Relaxed structures from a DFT study of these cases:
- HfCl4 adsorbed on a full inhibitor layer of methanesulfonic acid (bound by MeSO3H → CH3SO3* + ½ H2; 6.1 per nm²) on bare W(110)
- the reaction HfCl4 → HfCl3* + Cl* at a full inhibitor layer of methanesulfonic acid (bound by MeSO3H → CH3SO3* + ½ H2; 6.1 per nm²) on bare W(110)
- the reaction [CH3O3S]* + HfCl4 → Cl* + [CH3O3S]HfCl3* at a full inhibitor layer of methanesulfonic acid (bound by MeSO3H → CH3SO3* + ½ H2; 6.1 per nm²) on bare W(110)
- HfCl4 adsorbed on a full inhibitor layer of methanesulfonic acid (bound by MeSO3H → CH3SO3* + ½ H2; 6.1 per nm²), less one molecule per cell, on bare W(110)
- the reaction HfCl4 → HfCl3* + Cl* at a full inhibitor layer of methanesulfonic acid (bound by MeSO3H → CH3SO3* + ½ H2; 6.1 per nm²), less one molecule per cell, on bare W(110)
- the reaction [CH3O3S]* + HfCl4 → Cl* + [CH3O3S]HfCl3* at a full inhibitor layer of methanesulfonic acid (bound by MeSO3H → CH3SO3* + ½ H2; 6.1 per nm²), less one molecule per cell, on bare W(110)

They can include metastable forms and reference structures, such as a clean host or a free molecule. Learned potentials proposed many of the starting structures, and made any amorphous part.

A slab (C8H24O24S8W84), relaxed in r2SCAN+rVV10 with the first 42 atoms held:
148
Lattice="12.9382 0 0 -5.9863 11.47 0 0 0 25" pbc="T T F"
W 3.862 0.273 6
W 11.586 0.819 6
W 6.373 1.365 6
W 1.159 1.912 6
W 8.883 2.458 6
W 3.669 3.004 6
W -1.545 3.55 6
W 6.179 4.096 6
W 0.965 4.643 6
W 8.69 5.189 6
W 3.476 5.735 6
W -1.738 6.281 6
W 5.986 6.827 6
W 0.772 7.374 6
W 8.497 7.92 6
W 3.283 8.466 6
W -1.931 9.012 6
W 5.793 9.558 6
W 0.579 10.104 6
W -4.635 10.651 6
W 3.09 11.197 6
W 0 0 8.235
W 7.724 0.546 8.235
W 2.51 1.092 8.235
W 10.235 1.639 8.235
W 5.021 2.185 8.235
W -0.193 2.731 8.235
W 7.531 3.277 8.235
W 2.317 3.823 8.235
W 10.042 4.37 8.235
W 4.828 4.916 8.235
W -0.386 5.462 8.235
W 7.338 6.008 8.235
W 2.124 6.554 8.235
W -3.09 7.101 8.235
W 4.635 7.647 8.235
W -0.579 8.193 8.235
W 7.145 8.739 8.235
W 1.931 9.285 8.235
W -3.283 9.832 8.235
W 4.441 10.378 8.235
W -0.772 10.924 8.235
W 3.858 0.274 10.471
W 11.574 0.797 10.461
W 6.373 1.361 10.481
W 1.164 1.925 10.454
W 8.882 2.453 10.487
W 3.667 2.987 10.459
W -1.542 3.556 10.463
W 6.18 4.086 10.461
W 0.972 4.66 10.46
W 8.698 5.196 10.468
W 3.478 5.734 10.466
W -1.729 6.295 10.476
W 5.986 6.83 10.474
W 0.761 7.367 10.474
W 8.501 7.921 10.47
W 3.281 8.483 10.474
W -1.926 9.007 10.479
W 5.772 9.55 10.453
W 0.582 10.09 10.477
W -4.637 10.664 10.462
W 3.096 11.209 10.469
W 12.924 0.022 12.555
W -0.209 2.72 12.555
W 2.296 3.803 12.63
W 4.814 4.861 12.632
W 7.308 6.008 12.642
W 2.166 6.583 12.647
W 7.153 8.761 12.624
W 1.948 9.284 12.591
W -3.282 9.873 12.64
W 7.699 0.528 12.682
W 10.21 1.651 12.672
W 5.047 2.172 12.667
W 7.558 3.277 12.65
W 10.079 4.437 12.659
W -0.344 5.431 12.673
W -3.133 7.119 12.678
W 4.662 7.653 12.67
W -0.789 10.878 12.653
W 2.477 1.105 12.772
W -0.57 8.176 12.779
W 4.448 10.382 12.783
O 7.367 8.752 14.749
O 2.499 1.077 14.803
O 9.981 1.917 14.813
O 5.296 1.988 14.831
O 2.156 3.941 14.752
O 4.833 4.966 14.834
O 2.175 6.38 14.834
O -3.515 7.347 14.824
O 4.894 7.409 14.797
O -3.361 9.759 14.78
O 4.778 10.498 14.81
O -0.802 11.015 14.786
O 7.366 0.6 14.889
O 7.86 3.239 14.859
O 10.029 4.354 14.858
O 0.038 5.183 14.884
O 7.003 6.074 14.86
O -0.679 8.064 14.867
S 5.578 6.172 15.245
S -4.173 8.619 15.235
S 5.932 0.722 15.265
S 9.281 3.141 15.258
S 1.475 5.155 15.257
H -0.25 0.795 15.479
H 0.14 2.544 15.502
H 2.225 10.083 15.815
H 3.076 8.51 15.857
C 0.249 1.594 16.028
S 1.963 1.184 16.226
C 2.965 9.478 16.337
S 4.496 10.333 16.304
S -0.623 8.106 16.375
H -2.512 6.662 16.559
H -0.997 5.777 16.675
O 0.736 7.936 16.84
O 10.296 0.15 16.931
O 2.634 2.254 16.922
O -1.311 9.258 16.904
O 5.509 9.494 16.903
O -3.987 11.375 16.88
C 5.839 0.701 17.008
H -0.186 1.641 17.026
C 9.305 3.064 17.006
C 1.594 5.041 16.998
C 5.533 6.275 16.991
C -1.511 6.682 16.971
C -4.317 8.594 16.976
H 2.614 4.727 17.208
H 8.35 7.573 17.239
H 7.832 9.298 17.23
H 4.782 0.749 17.267
H 8.909 2.091 17.291
H 10.345 3.128 17.32
H 0.924 4.252 17.329
H 4.489 6.202 17.292
H 5.916 7.26 17.257
H 6.375 1.573 17.377
H 8.72 3.896 17.391
H 6.121 5.459 17.403
H 1.341 6.018 17.405
H -3.357 8.894 17.391
H 2.678 9.353 17.378
H 0.289 11.236 17.351
H -1.525 6.798 18.055
